Monoclinic Ag4ZrTe3S from first principles

This crystal was built from Ag4TiTe4 (I-42m; itself a constructed crystal) by replacing 25% of the Te by S in an ordered pattern, then replacing Ti by Zr.

We optimised the atoms and lattice with plane-wave HSE06 in our DFT code, keeping the symmetry. We then ran mTASK (VASP) on the result. For comparison we relaxed it with r2SCAN (our DFT code).

Computing times, on virtual CPUs of a shared AMD EPYC server
Method | k-points | One run
HSE06 (our DFT code) | 3×3×3 | 73 s on 2 CPUs
r2SCAN (our DFT code) | 6×6×6 | 4.1 min on 1 CPU
mTASK (VASP) | 6×6×6 | not given
One run is the wall time to compute the 9-atom cell from scratch, at fixed geometry with those k-points, plus any analysis of its bands, orbitals and charges, which differs between methods. Semilocal runs correct the energies, forces and stresses of HSE06 (our DFT code) for a coarse k-mesh, and a single run's time leaves them out.

Spin-orbit coupling is left out of the properties listed below, though the crystal holds Te. The formation energy's elemental references include the S8 molecule. mTASK is a more strongly nonlocal form of the meta-GGA TASK, made for the gaps of low-dimensional materials. The HSE06 k-mesh is coarse, which can put its gap about 0.05 eV off.

{"space_group": "Cm (No. 8)", "abc_angstrom": [8.992, 9.187, 7.675], "angles": [90, 124.36, 90], "sites": [["Zr", "2a", 0.0053, 0, 0.9961], ["Ag", "4b", 0.2525, 0.2447, 0.9856], ["Ag", "2a", 0.7734, 0, 0.5046], ["Ag", "2a", 0.2143, 0, 0.5068], ["S", "2a", 0.1189, 0, 0.7764], ["Te", "4b", 0.1274, 0.2454, 0.2506], ["Te", "2a", 0.6284, 0, 0.7438]]}

Method | Band gap (eV) | Formation energy (eV/atom) | Volume per atom (Å³) | Harmonic-mean electron mass (m_e)
HSE06 | 2.07 | −0.522 | 29.08 | n/a
r2SCAN | 1.67 | −0.466 | 28.61 | 0.640
mTASK | 2.32 | n/a | n/a | n/a

In HSE06 the gap is indirect. LDA in the program VASP disagrees on the harmonic-mean electron mass, giving 0.358 m_e. PBEsol in our DFT code disagrees on the harmonic-mean electron mass, giving 0.407 m_e. The hybrid DD-RSH-CAM in the program VASP has no result, as it needs a permittivity, and no sound one was reached. The machine-learned potential SevenNet-0+D3(BJ) has no result, as it relaxes the crystal to another structure.

At 0 K, HSE06 finds no imaginary vibration at the zone centre.